Relaxed structures from a DFT study of these cases:
- a Ga vacancy near the interface of amorphous SiO2 on amorphous InGaZnO4
- a Ga vacancy with added H near the interface of amorphous SiO2 on amorphous InGaZnO4

They can include metastable forms and reference structures, such as a clean host or a free molecule. Learned potentials proposed many of the starting structures, and made any amorphous part.

A periodic cell (Ga19HIn20O150Si35Zn20, charge -1, net moment 1 μB), relaxed in r2SCAN:
245
Lattice="11 0 0 0 11 0 0 0 26.3236" pbc="T T T"
Si 9.332 10.088 0.085
O 4.758 10.297 0.09
O 7.638 9.97 0.16
O 9.761 0.564 0.419
O 6.728 1.896 0.391
O 1.569 7.471 0.527
Zn 8.841 2.159 0.644
O 4.649 3.755 0.587
Zn 0.468 5.783 0.604
Ga 6.302 0.16 0.738
O 2.173 2.501 0.745
O 2.104 10.431 0.816
In 5.431 5.801 0.965
O 9.565 6.031 1
O 6.686 7.463 1.149
O 10.036 9.045 1.139
In 8.683 7.592 1.917
Ga 0.946 8.734 1.915
Zn 3.012 3.883 2
In 1.911 1.006 2.22
O 9.059 3.236 2.215
O 1.085 4.736 2.207
O 6.091 10.806 2.5
O 4.316 5.403 2.697
Zn 4.639 9.405 2.696
O 2.707 8.466 2.848
Ga 10.711 3.615 2.887
O 10.967 7.483 3.088
O 0.76 10.27 3.137
O 6.036 2.847 3.177
O 0.464 2.016 3.347
O 3.529 10.941 3.322
Zn 7.893 2.503 3.545
O 3.169 2.551 3.472
O 8.217 8.613 3.649
Zn 3.679 7.006 3.747
Ga 5.586 4.513 3.799
O 7.049 5.626 3.867
Zn 0.816 5.921 3.932
Zn 7.434 10.329 3.906
In 5.053 1.222 4.022
O 5.164 8.221 4.19
Ga 2.259 9.863 4.179
O 8.592 0.848 4.292
O 10.395 4.541 4.508
In 10.678 0.613 4.705
Zn 6.863 7.436 4.79
In 9.988 8.179 4.822
O 2.449 6.14 4.955
Ga 2.622 2.218 5.216
O 6.149 10.9 5.277
O 1.82 0.568 5.417
In 8.431 4.984 5.378
O 4.823 4.599 5.471
O 7.335 3.175 5.602
O 2.771 9.013 5.702
O 10.78 9.798 5.733
O 8.572 7.004 5.786
Zn 5.045 9.345 5.943
O 4.324 1.912 5.963
O 0.259 6.987 6.131
O 10.147 1.873 6.343
O 1.899 3.575 6.283
Ga 3.202 4.974 6.292
In 7.972 1.277 6.447
Zn 10.901 3.669 6.362
Ga 1.98 7.535 6.517
Ga 5.684 3.505 6.767
O 6.232 7.963 6.825
O 9.489 4.804 7.242
O 8.304 10.381 7.217
In 2.126 10.479 7.28
O 3.268 6.46 7.4
Ga 10.175 6.561 7.613
Zn 10.149 9.781 7.597
O 4.323 10.144 7.621
O 6.207 1.875 7.699
O 6.576 4.942 7.71
Ga 4.624 0.954 7.759
Ga 7.591 8.766 7.787
O 4.011 3.93 7.91
Zn 5.365 6.616 7.984
O 9.307 8.078 8.242
O 1.671 8.57 8.161
O 2.851 1.268 8.271
Zn 10.407 1.631 8.362
O 0.415 10.982 8.384
O 8.533 2.237 8.532
Ga 2.427 3.038 8.472
Ga 8.021 4.135 8.675
O 0.599 3.197 8.761
O 0.572 6.013 8.76
In 2.404 6.964 9.441
O 4.54 7.553 9.508
O 6.955 9.192 9.467
Ga 6.928 1.528 9.618
O 5.171 0.697 9.761
Ga 10.825 4.593 9.757
In 4.878 9.559 9.824
Zn 4.867 4.098 9.854
O 9.057 5.007 9.888
O 6.681 3.399 9.987
Zn 0.987 9.669 9.991
O 3.169 3.056 10.262
O 3.605 5.538 10.603
H 9.008 6.685 10.614
O 2.889 10.116 10.659
O 10.334 10.434 10.661
In 8.503 9.499 10.826
In 3.13 1.118 10.893
O 7.871 0.763 11.02
O 1.455 8.015 11.071
O 6.524 6.277 11.175
O 0.668 5.025 11.338
O 9.209 7.376 11.288
O 9.821 2.775 11.402
Ga 4.789 6.69 11.518
Ga 10.431 1.029 11.643
Zn 2.484 4.269 11.606
O 1.219 1.544 11.844
In 7.827 3.237 11.869
O 4.645 8.514 12.05
In 0.132 6.927 12.34
O 5.787 2.6 12.363
Zn 7.678 7.068 12.637
O 7.444 9.218 12.565
Zn 10.905 3.877 12.746
In 2.632 8.974 12.759
O 7.386 5.021 12.883
O 3.633 1.135 12.952
Zn 7.827 0.316 13.054
O 9.816 0.095 13.191
O 4.416 5.702 13.196
O 5.952 0.122 13.534
Si 5.143 1.555 13.462
O 2.251 4.246 13.504
O 2.1 6.958 13.472
O 10.443 8.474 13.465
Ga 5.764 9.187 13.491
O 10.181 5.522 13.619
O 1.286 10.352 13.741
O 8.192 2.189 13.824
In 1.756 1.565 13.932
Si 2.948 5.657 13.97
Si 10.696 9.937 13.98
O 10.85 2.567 14.138
In 5.801 4.244 14.094
O 6.525 7.635 14.303
O 4.038 9.278 14.491
O 5.078 2.443 14.791
Si 9.393 2.534 14.874
Si 9.698 5.475 15.169
O 9.064 4.014 15.454
O 8.614 6.623 15.513
O 10.226 10.072 15.538
O 3.287 5.686 15.553
Si 6.984 6.765 15.614
O 6.279 5.345 15.696
O 2.155 2.003 15.846
O 9.528 1.54 16.14
O 0.01 5.628 16.114
Si 3.998 9.715 16.067
O 5.312 10.624 16.279
O 2.673 10.526 16.5
O 7.817 10.683 16.602
Si 9.402 10.99 16.57
O 6.583 7.546 16.986
Si 2.449 1.045 17.076
O 4.352 3.768 17.056
Si 3.534 5.142 17.054
O 4.123 8.478 17.089
Si 6.439 0.196 17.265
O 6.283 1.808 17.382
Si 0.518 5.466 17.622
O 2.05 4.941 17.706
Si 5.209 7.542 17.838
Si 4.93 2.545 17.911
O 3.755 1.437 17.973
O 4.421 6.141 17.981
O 1.232 1.081 18.141
O 9.983 10.741 18.059
O 0.463 6.948 18.292
O 10.546 4.484 18.483
O 6.302 10.612 18.779
Si 10.915 0.703 18.958
O 10.02 2.012 19.306
O 5.665 8.106 19.306
O 5.308 3.094 19.401
O 2.507 8.048 19.62
Si 1.051 7.337 19.727
Si 10.313 3.524 19.758
Si 5.754 9.62 19.911
O 0.34 10.982 20.336
O 3.1 4.053 20.449
O 4.222 9.934 20.363
O 0.062 8.364 20.494
O 1.228 6.001 20.613
O 0.637 3.467 20.684
Si 4.681 3.852 20.658
O 9.097 4.073 20.708
O 5.282 5.347 20.867
Si 3.243 8.765 20.879
Si 1.728 4.556 21.105
Si 0.543 9.704 21.281
O 6.615 9.768 21.27
O 4.003 7.611 21.747
O 2.085 9.486 21.747
O 4.939 3.002 22.012
Si 4.999 6.383 22.073
Si 8.803 3.938 22.29
O 6.451 6.959 22.447
O 7.519 3.003 22.553
O 10.714 9.905 22.631
O 1.894 4.685 22.707
O 8.873 8.037 22.84
Si 6.655 10.348 22.797
O 5.995 0.824 22.902
Si 6.07 2.423 23.002
O 10.138 3.404 23.03
O 8.519 5.394 23.012
O 8.232 10.588 23.124
Si 7.839 6.868 23.224
O 4.363 5.526 23.324
Si 9.377 9.492 23.389
Si 2.911 5.04 23.898
O 5.996 9.348 23.862
O 5.746 2.9 24.521
Si 10.567 3.428 24.598
O 2.373 6.338 24.725
O 0.738 2.341 24.842
O 2.965 3.685 24.803
O 7.587 6.917 24.836
O 9.706 9.447 24.963
O 2.997 0.913 25.138
O 2.852 9.072 25.091
O 10.912 4.923 25.18
Si 2.249 2.357 25.45
O 9.138 3.168 25.361
In 8.711 5.267 25.652
Si 2.768 7.559 25.72
In 6.191 8.443 25.657
Si 3.162 10.465 25.912
Si 5.943 3.215 26.096
O 4.32 7.262 26.205
O 6.879 4.55 26.316

A periodic cell (Ga19HIn20O150Si35Zn20, charge +4, net moment 2 μB), relaxed in r2SCAN:
245
Lattice="11 0 0 0 11 0 0 0 26.3236" pbc="T T T"
Si 9.356 10.133 0.086
O 7.655 10.005 0.186
O 6.725 1.91 0.403
O 4.629 10.303 0.383
O 9.804 0.564 0.586
Zn 8.857 2.163 0.579
O 4.657 3.772 0.59
Zn 0.489 5.783 0.569
O 1.59 7.457 0.553
O 2.061 2.551 0.727
Ga 6.304 0.174 0.76
O 1.925 10.401 0.807
In 5.472 5.814 0.936
O 9.6 5.975 1.088
O 10.04 9.019 1.096
O 6.782 7.442 1.163
Ga 0.874 8.825 1.825
Zn 3.029 3.928 1.885
In 8.747 7.582 1.992
In 1.728 1.055 2.14
O 9.164 3.135 2.237
O 1.076 4.793 2.272
Zn 4.47 9.546 2.431
O 6.089 10.956 2.564
O 4.35 5.478 2.693
O 2.498 8.54 2.86
Ga 10.709 3.702 2.97
O 3.392 0.023 3.222
O 10.807 7.578 3.161
O 0.618 10.41 3.161
O 3.186 2.643 3.346
O 6.089 2.977 3.255
Zn 7.893 2.468 3.449
O 0.599 2.194 3.649
Zn 3.567 7.076 3.578
In 4.924 1.35 3.832
Ga 5.584 4.627 3.832
O 8.131 8.621 3.788
Zn 0.761 6.034 3.862
O 7.089 5.721 3.973
O 5.021 8.37 3.961
Zn 7.266 10.349 4.008
Ga 2.165 9.951 4.15
O 8.487 0.854 4.374
O 10.276 4.648 4.596
Zn 6.648 7.504 4.6
In 10.608 0.622 4.733
O 2.396 6.224 4.912
In 9.916 8.244 4.935
Ga 2.368 2.303 4.968
O 5.828 0.036 5.383
O 1.809 0.591 5.441
O 4.862 4.808 5.526
In 8.359 5.1 5.526
O 2.702 9.064 5.68
O 4.199 2.128 5.758
O 7.278 3.29 5.817
Zn 4.829 9.247 5.792
O 10.803 9.834 5.85
O 1.817 3.606 6.23
Ga 3.135 4.994 6.19
O 0.208 6.983 6.206
O 8.583 7.138 6.203
Zn 10.821 3.717 6.328
In 7.902 1.305 6.442
O 10.079 1.911 6.378
Ga 1.936 7.558 6.439
O 6.074 7.875 6.595
Ga 5.601 3.553 6.766
Ga 4.64 0.813 7.005
O 8.21 10.279 7.025
In 2.012 10.495 7.283
O 3.176 6.457 7.367
O 9.364 4.82 7.472
Ga 7.597 8.565 7.472
O 4.301 10.097 7.573
O 6.011 1.825 7.703
Ga 10.111 6.631 7.674
Zn 10.031 9.887 7.662
O 3.923 3.958 7.81
Zn 5.251 6.633 7.865
O 6.418 4.865 8.058
O 2.984 1.203 8.185
O 1.627 8.566 8.168
Zn 10.383 1.671 8.331
Ga 2.429 2.952 8.317
O 0.342 0.011 8.517
O 8.4 2.096 8.528
O 9.307 8.143 8.461
O 0.617 3.171 8.752
Ga 8.022 4.032 8.769
O 0.414 6.05 8.943
O 6.903 8.934 9.209
In 2.38 6.893 9.343
Ga 6.784 1.511 9.46
O 4.492 7.555 9.469
Zn 4.89 4.1 9.601
In 4.918 9.578 9.626
Ga 10.893 4.515 9.831
Zn 1 9.496 9.916
O 5.428 0.527 10.199
O 3.186 2.994 10.171
O 6.608 3.249 10.162
O 9.105 4.318 10.275
O 3.708 5.486 10.495
In 8.515 8.81 10.469
In 3.138 1.024 10.577
O 2.861 10.034 10.57
O 10.273 9.865 10.718
O 1.619 7.864 11.109
O 8.539 1.166 11.213
H 8.975 6.217 11.151
O 6.607 6.49 11.254
Ga 4.711 6.837 11.319
O 0.771 4.83 11.436
Ga 10.313 0.509 11.517
Zn 2.675 4.231 11.53
O 9.314 7.076 11.46
O 0.985 1.284 11.632
In 7.801 3.011 11.945
O 4.76 8.622 11.916
O 6.629 5.309 11.951
In 0.297 6.838 12.336
O 7.583 9.31 12.365
O 7.764 5.123 12.6
O 3.563 1.019 12.714
In 2.77 8.981 12.652
O 5.738 2.743 12.891
Zn 7.953 0.217 12.985
O 4.461 6.061 13.08
Zn 0.551 4.055 13.241
Zn 8.502 7.82 13.341
O 9.93 10.946 13.305
O 6.015 0.109 13.417
Si 4.991 1.37 13.438
Ga 5.856 9.171 13.352
O 2.528 4.383 13.484
O 10.365 8.301 13.566
In 1.639 1.199 13.677
O 10.338 5.48 13.672
O 2.073 7.09 13.653
O 8.343 2.136 13.804
O 1.319 10.098 13.778
Si 3.101 5.885 13.929
O 10.998 2.489 14.085
Si 10.73 9.765 14.101
O 6.764 7.793 14.311
O 4.171 9.292 14.401
In 5.147 3.92 14.674
O 4.541 1.935 14.927
Si 9.535 2.463 14.862
O 6.541 5.198 15.152
Si 9.814 5.423 15.209
O 8.693 6.584 15.394
O 9.242 3.936 15.467
O 3.598 5.622 15.485
Si 7.045 6.665 15.482
O 2.353 1.896 15.575
O 10.277 9.886 15.642
Si 4.145 9.655 16.006
O 9.705 1.413 16.06
O 0.098 5.648 16.141
O 5.446 10.55 16.297
O 2.821 10.49 16.427
Si 9.498 10.912 16.633
O 7.908 10.681 16.659
O 4.545 3.803 16.906
O 6.595 7.204 16.924
O 4.234 8.36 16.948
Si 2.566 0.991 16.979
Si 3.608 5.158 17.076
Si 6.522 0.184 17.313
O 6.329 1.814 17.323
O 2.122 4.86 17.58
Si 0.598 5.467 17.659
Si 5.281 7.488 17.83
O 1.239 1.125 17.853
O 3.783 1.532 17.884
Si 5.02 2.568 17.916
O 4.442 6.112 18.051
O 10.09 10.709 18.106
O 0.619 6.95 18.282
O 10.634 4.482 18.485
O 6.345 10.695 18.838
Si 0.058 0.724 18.91
O 5.793 8.162 19.204
O 10.16 2.016 19.252
O 5.31 3.204 19.353
O 2.592 8.007 19.666
Si 10.396 3.52 19.775
Si 1.104 7.368 19.759
Si 5.803 9.636 19.935
O 0.655 0.037 20.228
O 4.256 9.911 20.325
O 3.152 4.217 20.414
O 0.122 8.459 20.43
O 0.725 3.473 20.687
Si 4.717 3.943 20.67
O 9.14 4.034 20.667
O 1.171 6.029 20.653
O 5.398 5.395 20.912
Si 3.301 8.755 20.926
Si 1.763 4.61 21.131
Si 0.636 9.775 21.246
O 6.615 9.733 21.319
O 4.093 7.632 21.788
O 2.137 9.469 21.79
O 4.937 3.026 21.975
Si 5.087 6.409 22.14
Si 8.823 3.965 22.255
O 7.51 3.074 22.536
O 6.51 7.03 22.547
O 10.71 10.062 22.515
O 1.955 4.709 22.722
O 5.994 0.86 22.844
Si 6.659 10.386 22.828
O 8.6 5.449 22.924
O 8.959 8.114 22.853
Si 6.075 2.455 22.974
O 10.15 3.415 22.999
O 8.233 10.646 23.125
Si 7.957 6.91 23.215
O 4.429 5.525 23.361
Si 9.428 9.6 23.352
Si 2.972 5.03 23.921
O 5.99 9.467 23.972
O 5.743 2.898 24.508
Si 10.574 3.429 24.561
O 0.733 2.322 24.788
O 2.989 3.658 24.806
O 2.441 6.306 24.784
O 7.737 6.935 24.844
O 9.774 9.613 24.934
O 2.87 9.068 25.139
O 2.991 0.901 25.226
O 10.926 4.912 25.182
O 9.142 3.171 25.33
Si 2.224 2.355 25.428
In 6.329 8.396 25.643
In 8.755 5.267 25.697
Si 2.806 7.549 25.754
Si 3.092 10.45 25.98
Si 5.944 3.223 26.073
O 6.893 4.552 26.302
O 4.369 7.308 26.259

A periodic cell (Ga19HIn20O150Si35Zn20, charge +4, net moment 2 μB), relaxed in r2SCAN:
245
Lattice="11 0 0 0 11 0 0 0 26.3236" pbc="T T T"
O 6.917 4.558 -0.001
Si 9.382 10.122 0.065
O 7.679 10.003 0.156
O 6.741 1.915 0.378
O 4.651 10.298 0.354
Zn 8.887 2.154 0.532
O 9.828 0.557 0.557
O 4.671 3.782 0.578
Zn 0.507 5.777 0.561
O 1.601 7.454 0.552
Ga 6.323 0.175 0.724
O 2.08 2.542 0.713
O 1.956 10.396 0.804
In 5.492 5.82 0.95
O 9.619 5.977 1.077
O 10.059 9.017 1.09
O 6.792 7.455 1.172
Ga 0.897 8.815 1.827
Zn 3.052 3.916 1.876
In 8.769 7.58 1.983
In 1.771 1.046 2.137
O 9.202 3.136 2.186
O 1.1 4.784 2.263
Zn 4.509 9.538 2.425
O 6.113 10.944 2.524
O 4.373 5.47 2.704
O 2.541 8.526 2.847
Ga 10.736 3.687 2.955
O 3.429 0.009 3.231
O 10.843 7.574 3.163
O 0.653 10.393 3.155
O 3.219 2.629 3.337
O 6.121 2.955 3.263
Zn 7.926 2.431 3.365
O 0.627 2.182 3.64
Zn 3.61 7.077 3.6
Ga 5.599 4.601 3.837
Zn 0.79 6.021 3.85
O 8.168 8.592 3.782
In 4.966 1.323 3.853
Zn 7.319 10.326 3.94
O 7.09 5.706 3.987
O 5.056 8.384 3.986
Ga 2.2 9.928 4.139
O 8.54 0.843 4.305
O 10.293 4.626 4.583
Zn 6.678 7.497 4.621
In 10.629 0.601 4.728
Ga 2.374 2.289 4.948
O 2.421 6.211 4.915
In 9.944 8.221 4.945
O 5.985 0.045 5.329
O 1.808 0.579 5.428
O 4.858 4.76 5.529
In 8.376 5.066 5.516
O 2.727 9.052 5.676
O 4.173 2.066 5.755
Zn 4.906 9.319 5.798
O 7.284 3.272 5.851
O 10.841 9.811 5.867
O 1.816 3.585 6.231
Ga 3.137 4.969 6.194
O 0.233 6.957 6.217
O 8.606 7.098 6.191
Zn 10.814 3.673 6.312
In 7.835 1.231 6.368
O 10.066 1.877 6.367
Ga 1.963 7.543 6.428
O 6.089 7.879 6.615
Ga 5.623 3.557 6.788
O 8.236 10.233 6.978
Ga 4.502 0.889 7.139
In 1.957 10.468 7.245
O 3.196 6.437 7.373
O 9.366 4.786 7.482
Ga 7.604 8.56 7.499
O 4.307 10.121 7.561
O 5.959 1.828 7.706
Ga 10.112 6.602 7.667
Zn 10.022 9.866 7.673
O 3.906 3.925 7.826
Zn 5.267 6.624 7.87
O 6.417 4.864 8.066
O 2.903 1.198 8.217
O 1.65 8.554 8.162
Zn 10.341 1.65 8.324
Ga 2.375 2.964 8.326
O 8.355 2.014 8.479
O 9.307 8.107 8.463
O 0.325 10.994 8.529
Ga 8.013 3.963 8.737
O 0.578 3.163 8.765
O 0.408 6.04 8.968
O 6.938 8.988 9.229
In 2.399 6.89 9.332
Ga 6.762 1.458 9.43
O 4.521 7.536 9.495
Zn 4.861 4.053 9.62
In 4.927 9.564 9.625
Ga 10.839 4.514 9.841
Zn 1.019 9.515 9.905
O 6.575 3.195 10.115
O 5.383 0.521 10.183
O 3.123 3.006 10.188
O 9.099 4.116 10.258
O 3.714 5.477 10.531
In 8.54 8.676 10.506
In 3.112 1.037 10.619
O 2.881 10.047 10.6
O 10.299 9.81 10.761
O 1.665 7.892 11.067
O 8.553 1.13 11.219
Ga 4.717 6.806 11.366
Ga 10.307 0.459 11.548
Zn 2.602 4.257 11.531
O 0.678 4.886 11.476
O 6.972 5.457 11.459
O 6.643 6.755 11.48
O 9.244 7.075 11.641
O 0.955 1.3 11.684
In 7.823 2.996 11.857
O 4.736 8.563 11.995
In 0.224 6.98 12.202
O 7.521 9.391 12.359
O 7.591 5.07 12.586
O 3.545 1.062 12.745
In 2.766 9.007 12.672
O 5.747 2.766 12.807
Zn 7.928 0.247 12.989
H 9.319 5.491 13.131
O 4.477 5.859 13.122
Zn 0.478 4.057 13.208
Zn 8.515 7.954 13.296
O 9.917 10.923 13.349
Si 4.985 1.435 13.437
Ga 5.857 9.209 13.395
O 5.983 0.159 13.459
O 2.41 4.375 13.488
O 2.078 7.065 13.553
In 1.62 1.244 13.718
O 10.099 5.473 13.732
O 10.419 8.273 13.713
O 8.322 2.184 13.787
O 1.328 10.129 13.805
Si 3.048 5.842 13.929
O 10.95 2.551 14.147
Si 10.749 9.771 14.166
O 6.865 7.905 14.4
O 4.169 9.29 14.435
In 5.239 4.078 14.491
O 4.566 2.111 14.886
Si 9.475 2.468 14.893
O 6.568 5.31 15.216
Si 9.705 5.402 15.399
O 3.533 5.663 15.487
O 2.355 1.978 15.571
O 9.137 3.917 15.563
Si 7.06 6.774 15.579
O 8.704 6.614 15.67
O 10.314 9.92 15.707
Si 4.124 9.702 16.028
O 9.641 1.415 16.08
O 0.138 5.556 16.083
O 5.435 10.588 16.3
O 2.808 10.571 16.402
O 7.9 10.645 16.715
Si 9.484 10.916 16.678
O 4.616 3.86 16.877
Si 2.567 1.071 16.968
O 6.53 7.314 16.987
O 4.164 8.44 17.015
Si 3.625 5.154 17.054
Si 6.512 0.192 17.334
O 6.358 1.823 17.328
O 2.146 4.788 17.566
Si 0.651 5.435 17.63
O 1.241 1.182 17.852
O 3.795 1.603 17.858
Si 5.053 2.619 17.88
Si 5.202 7.544 17.881
O 4.386 6.151 18.048
O 10.092 10.745 18.146
O 0.698 6.937 18.207
O 10.633 4.508 18.461
Si 0.076 0.764 18.92
O 6.298 10.707 18.856
O 10.167 2.048 19.266
O 5.336 3.238 19.331
O 5.713 8.184 19.271
O 2.619 8.045 19.648
Si 1.137 7.389 19.698
Si 10.403 3.557 19.768
Si 5.771 9.668 19.977
O 0.69 0.065 20.225
O 0.13 8.48 20.337
O 3.171 4.231 20.408
O 4.237 9.959 20.408
O 1.199 6.059 20.607
O 0.739 3.515 20.666
Si 4.739 3.959 20.652
O 9.151 4.08 20.658
O 5.409 5.414 20.905
Si 3.291 8.766 20.948
Si 1.784 4.644 21.111
Si 0.622 9.775 21.207
O 6.621 9.762 21.337
O 4.074 7.63 21.8
O 2.095 9.435 21.801
O 4.963 3.036 21.953
Si 5.085 6.418 22.139
Si 8.834 3.978 22.245
O 7.535 3.065 22.512
O 10.665 10.061 22.452
O 6.504 7.045 22.551
O 1.96 4.749 22.705
O 8.953 8.11 22.846
O 5.995 0.876 22.873
O 8.589 5.449 22.936
Si 6.65 10.398 22.853
Si 6.093 2.473 22.966
O 10.172 3.434 22.975
Si 7.949 6.914 23.219
O 8.222 10.642 23.172
Si 9.425 9.594 23.345
O 4.439 5.522 23.357
Si 2.981 5.03 23.912
O 5.964 9.473 23.98
O 5.77 2.945 24.492
Si 10.588 3.435 24.541
O 0.738 2.322 24.777
O 2.994 3.645 24.778
O 2.456 6.294 24.796
O 7.736 6.941 24.848
O 9.817 9.598 24.917
O 2.88 9.059 25.13
O 2.996 0.892 25.206
O 10.939 4.912 25.174
O 9.146 3.179 25.293
Si 2.231 2.347 25.413
In 6.325 8.4 25.646
In 8.768 5.272 25.687
Si 2.819 7.544 25.756
Si 3.11 10.443 25.965
Si 5.963 3.238 26.064
O 4.38 7.306 26.267

A periodic cell (Ga19HIn20O150Si35Zn20, charge +4, net moment 2 μB), relaxed in r2SCAN:
245
Lattice="11 0 0 0 11 0 0 0 26.3236" pbc="T T T"
Si 9.469 10.082 0.093
O 7.792 10.057 0.169
O 4.708 10.243 0.336
O 6.799 1.87 0.358
Zn 8.857 2.11 0.537
O 10.017 0.533 0.635
O 4.687 3.681 0.625
Zn 0.544 5.691 0.555
O 1.666 7.361 0.578
Ga 6.35 0.138 0.735
O 1.999 2.4 0.714
O 1.967 10.285 0.783
In 5.527 5.786 0.983
O 9.643 5.923 1.041
O 10.122 8.966 1.095
O 6.808 7.463 1.158
In 0.925 0.844 1.688
Zn 3.046 3.673 1.893
In 8.788 7.524 1.94
Ga 0.991 8.644 1.893
O 9.286 3.03 2.18
O 1.162 4.699 2.228
Zn 4.596 9.534 2.531
O 6.203 10.883 2.522
O 4.419 5.492 2.703
Ga 10.828 3.596 2.944
O 2.672 8.53 2.856
O 10.95 7.465 3.136
O 6.213 2.895 3.207
O 0.648 10.268 3.151
O 3.581 0.015 3.348
Zn 7.997 2.362 3.396
O 0.71 2.04 3.48
O 3.51 2.936 3.606
Zn 3.705 7.07 3.649
O 8.247 8.524 3.734
Ga 5.551 4.5 3.808
Zn 0.9 5.917 3.835
In 5.082 1.303 3.903
O 7.1 5.587 3.912
Zn 7.439 10.269 3.92
O 5.189 8.321 4.074
Ga 2.273 9.993 4.103
O 8.657 0.783 4.286
O 10.435 4.5 4.569
Zn 6.819 7.375 4.678
In 10.714 0.562 4.783
O 2.477 6.201 4.941
In 9.989 8.132 4.904
Ga 2.52 2.241 4.953
O 6.157 0 5.307
In 8.473 4.879 5.343
O 1.847 0.587 5.445
O 4.961 4.751 5.563
O 2.736 9.031 5.659
Zn 4.988 9.413 5.731
O 7.315 3.144 5.775
O 10.892 9.72 5.839
O 4.311 1.979 5.888
O 8.615 6.877 6
Ga 3.238 4.975 6.201
O 0.21 6.886 6.215
O 1.943 3.549 6.266
In 7.902 1.18 6.391
O 10.135 1.867 6.36
Zn 10.927 3.656 6.415
Ga 1.903 7.543 6.423
Ga 5.634 3.394 6.723
O 6.175 7.929 6.707
O 8.366 10.227 6.952
In 2.051 10.425 7.248
Ga 4.566 0.877 7.375
O 9.402 4.686 7.445
O 3.107 6.425 7.422
H 6.921 5.522 7.498
Ga 9.999 6.535 7.611
O 4.326 10.081 7.586
Ga 7.511 8.784 7.659
Zn 10.126 9.727 7.666
O 6.094 1.762 7.795
Zn 4.809 7.308 7.809
O 4.046 3.908 7.854
O 6.667 4.723 7.984
O 1.577 8.535 8.152
O 2.914 1.201 8.283
Zn 10.43 1.587 8.306
Ga 2.441 3 8.282
O 9.135 8.039 8.411
O 8.469 1.92 8.523
O 0.401 10.948 8.476
O 0.622 3.178 8.69
Ga 8.185 3.802 8.767
O 0.309 6.045 8.957
O 6.884 9.402 9.305
In 2.239 6.912 9.424
Ga 6.88 1.409 9.627
O 4.279 7.754 9.563
Zn 4.857 4.017 9.692
Ga 10.907 4.481 9.86
In 4.84 9.701 9.9
Zn 0.92 9.565 9.957
O 6.616 3.249 10.085
O 5.272 0.679 10.237
O 3.077 3.075 10.183
O 9.198 4.013 10.317
O 3.743 5.533 10.509
In 2.897 1.12 10.644
O 6.524 6.798 10.643
In 8.412 8.788 10.568
O 10.115 9.996 10.593
O 2.758 10.112 10.706
O 7.362 5.767 10.975
O 1.451 7.947 11.114
O 8.287 1.214 11.209
O 0.758 4.913 11.448
Ga 4.754 6.808 11.413
Ga 10.13 0.58 11.49
O 0.809 1.371 11.622
Zn 2.656 4.329 11.57
O 9.12 7.189 11.614
In 7.721 3.197 11.94
O 4.692 8.598 12.007
O 7.08 5.281 12.185
In 0.07 6.914 12.282
O 7.439 9.434 12.441
O 3.42 1.184 12.737
In 2.662 8.999 12.695
O 5.638 2.839 12.833
Zn 7.796 0.332 13.021
O 4.447 5.988 13.138
O 9.803 0.01 13.276
Zn 0.481 4.151 13.253
Zn 8.419 7.896 13.343
O 5.856 0.214 13.44
Si 4.871 1.499 13.43
Ga 5.773 9.249 13.44
O 2.454 4.424 13.522
O 2.028 7.117 13.594
In 1.514 1.292 13.698
O 10.236 5.538 13.69
O 10.311 8.369 13.659
O 8.273 2.286 13.768
O 1.227 10.2 13.756
Si 3.029 5.922 13.953
O 10.909 2.586 14.112
Si 10.642 9.86 14.099
O 6.713 7.88 14.384
O 4.079 9.336 14.447
In 5.119 4.083 14.572
O 4.475 2.104 14.917
Si 9.44 2.577 14.875
O 6.597 5.251 15.084
Si 9.761 5.511 15.243
O 9.176 4.031 15.522
O 3.536 5.716 15.51
Si 7.02 6.721 15.513
O 8.669 6.683 15.49
O 2.296 1.972 15.572
O 10.252 10.036 15.647
Si 4.074 9.72 16.048
O 9.552 1.513 16.065
O 0.08 5.702 16.142
O 5.385 10.614 16.302
O 2.76 10.569 16.468
Si 9.428 0.005 16.643
O 7.851 10.694 16.678
O 4.571 3.897 16.895
Si 2.518 1.088 16.979
O 6.5 7.184 16.957
O 4.181 8.439 17.006
Si 3.571 5.194 17.082
Si 6.47 0.222 17.324
O 6.306 1.851 17.323
O 2.091 4.816 17.562
Si 0.593 5.48 17.651
O 1.191 1.228 17.858
O 3.744 1.637 17.867
Si 5.008 2.642 17.888
Si 5.207 7.525 17.867
O 4.332 6.174 18.092
O 10.038 10.799 18.109
O 0.69 6.949 18.299
O 10.602 4.526 18.485
Si 0.03 0.786 18.915
O 6.294 10.727 18.851
O 5.758 8.189 19.234
O 10.121 2.061 19.299
O 5.32 3.252 19.337
O 2.636 8.024 19.716
Si 10.379 3.572 19.78
Si 1.15 7.378 19.778
Si 5.802 9.661 19.963
O 0.661 0.062 20.201
O 3.16 4.225 20.416
O 0.148 8.477 20.409
O 4.276 9.941 20.423
O 0.72 3.513 20.671
Si 4.728 3.962 20.663
O 9.137 4.108 20.686
O 1.205 6.061 20.708
O 5.394 5.419 20.924
Si 3.318 8.773 20.99
Si 1.777 4.619 21.139
Si 0.644 9.801 21.218
O 6.664 9.744 21.325
O 2.127 9.493 21.813
O 4.102 7.647 21.864
O 4.959 3.031 21.961
Si 5.095 6.409 22.173
Si 8.836 3.976 22.268
O 7.523 3.087 22.544
O 10.693 10.095 22.467
O 6.532 7.008 22.583
O 1.976 4.647 22.735
O 6.017 0.861 22.84
Si 6.682 10.387 22.839
O 8.984 8.117 22.896
Si 6.087 2.458 22.968
O 10.169 3.387 22.973
O 8.632 5.439 23.007
O 8.247 10.645 23.186
Si 7.979 6.913 23.258
O 4.444 5.49 23.376
Si 9.462 9.613 23.358
Si 2.992 4.975 23.931
O 6.008 9.465 23.979
O 5.751 2.887 24.507
Si 10.609 3.364 24.529
O 0.76 2.241 24.745
O 3.004 3.602 24.829
O 2.448 6.245 24.791
O 7.766 6.94 24.884
O 9.904 9.666 24.923
O 2.934 8.995 25.139
O 3.02 0.828 25.211
O 10.958 4.833 25.172
O 9.175 3.09 25.294
Si 2.246 2.278 25.411
In 6.313 8.384 25.647
In 8.783 5.213 25.654
Si 2.861 7.477 25.756
Si 3.153 10.382 25.98
Si 5.967 3.187 26.075
O 4.43 7.22 26.216
O 6.916 4.519 26.304
